Relaxed structures from a DFT study of an N dangling bond (backed by two Si) near the interface of Si2N2O on Si(001)

They can include metastable forms and reference structures, such as a clean host or a free molecule. Learned potentials proposed many of the starting structures, and made any amorphous part.

A periodic cell (H15N100O50Si322, charge -1), relaxed in HSE06:
487
Lattice="11.5491 11.5491 0 -11.5491 11.5491 0 -0.0578 0.2343 28.0609" pbc="T T T"
O -4.209 7.491 0.095
O 7.342 7.482 0.094
N -0.221 0.22 0.168
N -0.221 11.777 0.167
N -8.043 14.869 0.375
N 3.509 14.864 0.367
Si -2.042 3.916 0.733
Si -5.003 11.499 0.674
Si 6.548 11.495 0.672
Si -2.044 15.463 0.723
Si -5.668 7.632 0.86
Si 5.885 7.63 0.853
Si 1.363 7.754 0.906
Si -10.171 11.876 0.892
Si 1.381 11.876 0.892
Si -6.448 15.238 0.943
Si 5.1 15.238 0.943
Si 1.361 19.306 0.907
Si -1.073 7.805 1.017
Si -1.844 11.652 0.979
Si 9.706 11.651 0.98
Si -1.075 19.355 1.013
Si 2.082 4.016 1.143
Si 2.085 15.562 1.137
Si -9.655 9.801 2.041
Si 1.895 9.8 2.039
Si -1.926 5.868 2.102
Si -5.588 9.649 2.094
Si 5.962 9.645 2.091
Si -5.732 13.355 2.127
Si 5.817 13.353 2.123
Si -1.926 17.416 2.095
Si 5.585 5.713 2.192
Si 5.585 17.261 2.195
Si -2.014 2.061 2.256
Si -1.79 9.682 2.258
Si -2.016 13.612 2.253
Si -1.791 21.23 2.258
Si 1.674 2.08 2.413
Si 1.921 5.975 2.37
Si 1.676 13.63 2.412
Si 1.923 17.522 2.365
Si -7.651 9.759 3.377
Si 3.9 9.758 3.375
Si -3.908 5.814 3.457
Si -7.743 13.461 3.491
Si 3.808 13.463 3.49
Si -3.908 17.362 3.453
Si -0.072 5.774 3.608
Si -3.765 9.619 3.569
Si 7.783 9.618 3.568
Si 0.095 9.747 3.619
Si -3.916 13.54 3.598
Si 7.632 13.539 3.596
Si -0.072 17.322 3.602
Si 0.093 21.295 3.62
Si -0.184 2.041 3.749
Si 3.826 5.93 3.694
Si -0.184 13.59 3.744
Si 3.824 17.479 3.694
Si -3.877 3.937 4.904
Si -3.868 7.707 4.916
Si -0.015 7.766 4.92
Si -7.685 7.899 4.917
Si 3.865 7.899 4.915
Si -7.722 11.591 4.89
Si -3.849 11.581 4.913
Si 3.828 11.591 4.888
Si 7.7 11.58 4.912
Si -7.715 15.429 4.87
Si 3.834 15.429 4.869
Si -3.876 15.488 4.903
Si -3.867 19.255 4.915
Si -0.015 19.313 4.918
Si -0.034 0.074 5.016
Si -0.034 11.624 5.015
Si -0.069 3.945 5.056
Si -0.069 15.494 5.053
Si -2.005 3.936 6.341
Si 1.932 3.894 6.274
Si -5.782 7.804 6.301
Si -1.946 7.751 6.299
Si 1.924 7.787 6.274
Si 5.767 7.804 6.3
Si -9.623 11.619 6.3
Si -5.791 11.611 6.257
Si -1.969 11.595 6.335
Si 1.927 11.62 6.298
Si 5.758 11.61 6.256
Si 9.579 11.594 6.335
Si 1.931 15.443 6.273
Si -5.806 15.486 6.251
Si -2.004 15.486 6.34
Si 5.743 15.485 6.251
Si -1.946 19.299 6.297
Si 1.923 19.335 6.274
Si 1.94 5.828 7.613
Si 5.735 5.843 7.638
Si -5.788 13.559 7.611
Si 5.761 13.558 7.611
Si 1.939 17.376 7.613
Si 5.735 17.391 7.638
Si -1.963 5.842 7.691
Si -9.652 9.698 7.659
Si -5.788 9.725 7.666
Si -1.972 9.677 7.687
Si 1.898 9.699 7.658
Si 5.762 9.725 7.665
Si 9.576 9.675 7.686
Si -9.626 13.545 7.655
Si -1.967 13.544 7.668
Si 1.923 13.546 7.654
Si 9.582 13.543 7.668
Si -1.962 17.391 7.691
Si -0.019 2 8.997
Si -3.9 5.835 9.028
Si 0.01 5.801 8.982
Si 3.823 5.82 9.015
Si -7.721 9.717 9.021
Si -0.02 9.692 9.022
Si 3.829 9.717 9.021
Si -7.701 13.573 8.995
Si -3.892 13.556 9.015
Si -0.018 13.55 8.997
Si 3.848 13.573 8.995
Si 7.657 13.555 9.015
Si 0.01 17.35 8.983
Si -3.9 17.384 9.028
Si 3.822 17.368 9.014
Si -0.021 21.24 9.022
Si -3.891 9.722 9.055
Si 7.657 9.721 9.055
Si 0.005 7.722 10.322
Si 3.826 7.757 10.332
Si 0.005 19.271 10.323
Si 3.825 19.306 10.332
Si -0.019 0.093 10.365
Si -0.006 3.9 10.398
Si -3.904 7.766 10.359
Si 7.644 7.765 10.36
Si -0.018 11.644 10.365
Si -7.713 11.676 10.368
Si -3.889 11.669 10.409
Si 3.836 11.676 10.368
Si 7.659 11.667 10.409
Si -0.006 15.449 10.399
Si -7.733 15.456 10.417
Si -3.888 15.453 10.414
Si 3.816 15.455 10.417
Si 7.661 15.451 10.413
Si -1.935 7.729 11.635
Si -1.935 19.278 11.637
Si -5.829 7.729 11.707
Si 5.72 7.729 11.709
Si 1.917 7.76 11.693
Si -9.638 11.713 11.722
Si -1.935 11.657 11.728
Si 1.911 11.715 11.723
Si 9.613 11.654 11.728
Si 1.917 19.308 11.693
Si -1.937 3.893 11.763
Si 1.894 3.9 11.814
Si -5.822 11.68 11.774
Si 5.727 11.678 11.774
Si -5.816 15.434 11.791
Si -1.938 15.444 11.764
Si 1.893 15.448 11.815
Si 5.733 15.432 11.79
Si -1.922 9.656 12.946
Si -1.924 21.204 12.949
Si -9.644 9.742 12.953
Si -5.854 9.679 12.987
Si 1.906 9.744 12.952
Si 5.696 9.678 12.991
Si -1.974 5.861 13.058
Si 1.921 5.873 13.114
Si -5.805 17.369 13.114
Si -1.974 17.411 13.061
Si 1.92 17.421 13.115
Si 5.745 17.368 13.111
Si -1.894 1.982 13.178
Si -1.894 13.533 13.18
Si -9.662 13.546 13.26
Si 1.886 13.547 13.264
Si -5.83 13.563 13.254
Si 5.717 13.562 13.253
Si -3.88 9.546 14.201
Si 7.669 9.545 14.207
Si -7.777 9.697 14.338
Si 3.771 9.698 14.338
Si 0.001 9.829 14.278
Si 0 21.374 14.28
Si -0.056 5.995 14.388
Si -0.055 17.544 14.391
Si -3.876 5.78 14.463
Si 3.849 5.805 14.508
Si -3.818 13.495 14.527
Si 7.729 13.49 14.522
Si -3.876 17.332 14.466
Si 3.851 17.35 14.505
Si -0.033 2.041 14.689
Si -7.761 13.535 14.705
Si 3.787 13.533 14.708
Si -0.036 13.594 14.695
Si -3.889 11.37 15.588
Si 7.657 11.371 15.592
Si -3.948 7.754 15.727
Si 3.775 7.807 15.721
Si -0.02 8.002 15.667
Si -3.95 19.302 15.734
Si 3.774 19.352 15.717
Si -0.026 19.549 15.671
Si -0.001 4.193 15.847
Si -3.741 3.893 15.895
Si -7.751 11.44 15.907
Si 3.799 11.437 15.911
Si -0.106 11.495 15.943
Si -3.738 15.448 15.902
Si -0.007 15.747 15.856
Si -0.107 23.043 15.94
Si 3.803 4.003 16.081
Si 3.804 15.553 16.082
Si -1.995 8.23 16.906
Si -5.702 10.688 16.891
Si 5.846 10.686 16.899
Si -1.998 19.775 16.915
Si 1.852 7.865 17.088
Si -5.896 8.174 17.054
Si 5.651 8.172 17.063
Si 1.853 19.413 17.083
Si -2.182 11.125 17.161
Si 9.367 11.126 17.159
Si -5.66 15.217 17.229
Si 5.891 15.209 17.23
Si -1.825 4.432 17.305
Si 1.797 4.641 17.328
Si -9.716 11.101 17.262
Si 1.833 11.102 17.266
Si -1.827 15.993 17.322
Si 1.797 16.196 17.33
N 1.679 6.3 18.025
N 1.904 9.444 17.983
N -2.449 9.597 18.04
N 9.107 9.601 18.028
O -2.264 12.556 18.002
O 9.291 12.557 18
N 1.683 17.855 18.029
N 1.925 20.992 17.976
H -1.501 3.362 18.267
N -5.462 13.74 18.255
N 6.082 13.739 18.259
H -1.502 14.908 18.269
O 5.308 7.24 18.403
O -6.222 7.253 18.414
O 1.49 3.487 18.474
Si -1.78 6.591 18.458
O 1.5 15.046 18.481
Si -1.788 18.155 18.488
N -9.609 12.199 18.609
N 1.942 12.21 18.605
N -5.259 16.234 18.621
N 6.307 16.234 18.619
Si -5.389 12.046 18.722
Si 6.154 12.037 18.736
N -3.288 7.168 19.08
N -3.292 18.731 19.105
Si 1.727 2.201 19.423
Si 5.484 5.972 19.433
Si 1.735 13.754 19.422
Si 5.501 17.518 19.416
Si -3.246 8.86 19.471
Si 8.31 8.88 19.485
Si -2.702 13.012 19.484
Si 8.849 13.006 19.484
Si -4.915 14.811 19.504
Si 6.644 14.803 19.503
N -0.532 7.04 19.639
N -6.683 11.216 19.597
N 4.857 11.206 19.599
N -0.524 18.62 19.647
Si 1.115 6.552 19.685
Si 1.662 9.449 19.692
Si -8.225 11.893 19.711
Si 3.323 11.886 19.715
Si 1.11 18.116 19.686
Si 1.684 21.001 19.683
H -3.649 6.688 19.898
O -4.728 9.397 19.925
O 6.809 9.424 19.852
N -4.05 12.029 19.872
N 7.498 12.037 19.872
H -3.681 18.268 19.923
N 4.08 5.117 19.978
O 0.082 9.647 20.028
N -8.18 13.598 19.962
N 3.373 13.598 19.971
N -3.312 14.566 19.961
N 8.248 14.569 19.957
N 4.108 16.679 19.99
O 0.118 21.219 20.023
N 2.101 7.902 20.339
N 2.125 19.455 20.335
O -1.427 12.724 20.438
O 10.125 12.719 20.438
N -8.996 10.62 20.612
N 2.519 10.629 20.61
Si -0.701 8.395 20.716
Si -6.031 10.019 20.749
Si -7.439 14.967 20.654
Si 4.119 14.961 20.662
Si -0.703 19.994 20.72
N 1.335 5.304 20.78
O -5.284 6.474 20.821
O 6.222 6.452 20.824
Si 5.534 9.989 20.754
O -5.849 14.663 20.837
O 5.711 14.674 20.839
N 1.341 16.864 20.777
N 0.806 2.483 20.933
N -2.318 8.799 20.933
N 0.806 14.044 20.931
N -2.292 20.436 20.913
Si 2.994 5.47 21.244
Si 2.998 17.025 21.232
N -6.812 8.595 21.432
N 4.724 8.586 21.407
Si -0.707 2.06 21.59
Si -4.054 11.889 21.588
Si 7.497 11.879 21.593
Si -0.705 13.621 21.584
Si -3.112 3.257 21.675
Si -3.119 14.816 21.675
O -1.502 3.49 21.778
Si 1.338 3.894 21.786
Si 3.098 8.126 21.8
O -1.508 15.044 21.777
Si 1.34 15.453 21.784
Si 3.086 19.682 21.803
N 3.054 3.873 21.878
N 3.056 15.433 21.872
N -5.523 11.145 21.989
N 6.015 11.157 21.963
H -3.847 4.436 22.115
Si -5.64 7.449 22.101
Si 5.968 7.493 22.129
H -3.862 15.985 22.121
O -0.044 8.176 22.185
O -0.03 19.749 22.183
Si -9.119 10.775 22.286
Si 2.426 10.769 22.288
N -2.84 10.979 22.34
N 8.691 10.97 22.357
N 3.049 6.578 22.513
Si -2.862 9.295 22.475
Si 8.591 9.259 22.49
N -3.507 13.319 22.48
N 8.042 13.32 22.48
N 3.072 18.131 22.506
N 7.176 8.449 22.663
N -4.377 8.473 22.735
O -7.933 11.72 22.748
O -10.464 11.432 22.833
O 1.08 11.435 22.832
O 3.609 11.713 22.758
N 2.578 9.244 22.982
N -8.954 9.253 22.987
N -0.799 1.414 23.208
Si -6.411 11.879 23.229
Si 5.142 11.871 23.212
N -0.797 12.972 23.204
N 0.791 4.25 23.433
Si -2.409 12.27 23.401
Si 9.13 12.252 23.401
N -6.385 13.587 23.398
N 5.148 13.588 23.372
H -5.518 14.104 23.407
H 6.03 14.077 23.425
N 0.799 15.813 23.43
N -6.164 6.39 23.467
N 5.375 6.356 23.457
H -4.763 8.815 23.614
Si -0.457 8.069 23.748
Si -0.475 19.64 23.74
Si 0.806 1.084 23.885
O -3.604 6.056 23.875
N -1.817 9.13 23.912
Si 0.812 12.638 23.881
O -3.604 17.584 23.874
N -1.019 18.055 23.949
N -1.827 20.682 23.918
Si 3.784 5.973 23.981
N -1.025 6.496 23.956
N -9.362 13.678 23.968
N 2.185 13.689 23.958
Si 3.776 17.523 23.985
Si -7.69 14.161 24.303
Si 3.857 14.152 24.292
N 3.477 4.316 24.447
Si -0.24 5.094 24.422
N 3.488 15.868 24.441
Si -0.239 16.655 24.416
Si -5.023 5.982 24.621
Si 2.186 9.348 24.638
Si -5.03 17.537 24.608
Si 2.182 20.9 24.639
Si 1.877 3.686 24.679
Si 1.881 15.245 24.675
Si -2.346 5.941 24.839
N 0.869 8.205 24.846
N -6.13 11.362 24.825
N 5.459 11.376 24.803
Si -2.347 17.505 24.83
N 0.87 19.76 24.84
H -9.787 10.689 24.932
H 1.742 10.679 24.922
N -3.016 11.583 24.906
N 8.53 11.589 24.919
N -1.68 4.357 25.035
H 5.587 10.406 25.044
N -1.673 15.915 25.029
H -6.352 10.426 25.136
Si -2.339 10.047 25.275
Si 9.189 10.036 25.271
O -5.006 16.04 25.258
O 6.549 16.047 25.267
N 3.205 6.794 25.4
O -10.995 12.252 25.446
O 0.558 12.266 25.443
N 3.206 18.346 25.398
O -8.114 9.304 25.747
O -5.115 7.144 25.764
O 6.425 7.114 25.785
O 3.415 9.309 25.759
N 0.694 5.506 25.857
Si 1.515 6.973 25.863
N 0.701 17.058 25.854
Si 1.508 18.53 25.859
N -7.426 13.627 25.972
N 4.125 13.612 25.959
O -3.46 9.203 26.111
O 8.075 9.215 26.14
Si -6.125 12.539 26.069
Si 5.431 12.527 26.061
N -4.68 13.516 26.149
O -2.645 6.691 26.249
N 6.869 13.522 26.163
O -2.638 18.257 26.24
N 1.631 3.227 26.348
O -1.138 10.499 26.283
N -1.752 13.299 26.335
N 9.799 13.299 26.35
N 1.64 14.78 26.341
O -1.156 22.042 26.289
Si -3.287 12.542 26.371
Si 8.264 12.542 26.375
Si -1.783 3.44 26.464
Si -0.573 12.033 26.539
Si 10.968 12.018 26.539
Si -1.783 14.995 26.452
Si -3.852 7.722 26.601
Si 3.538 7.949 26.645
Si -4.667 15.185 26.607
Si 6.884 15.182 26.622
Si -3.863 19.273 26.59
Si 3.536 19.496 26.648
Si 2.947 13.971 27.143
Si -8.608 13.976 27.151
Si 0.805 4.415 27.257
Si 0.807 15.963 27.252
N -3.17 3.892 27.388
N 1.977 7.649 27.393
N -3.17 15.437 27.378
N 1.977 19.208 27.388
O -6.096 11.681 27.465
O 5.463 11.671 27.458
O -5.748 15.764 27.618
O 5.798 15.781 27.616
N -0.755 4.001 27.709
O -6.854 8.014 27.738
O 4.689 8.02 27.744
H -1.542 8.17 27.668
N -0.753 15.544 27.701
H -1.536 19.717 27.663
O -9.14 12.558 27.801
O 2.408 12.557 27.796
N -3.405 11.847 28.008
N 8.145 11.85 28.016
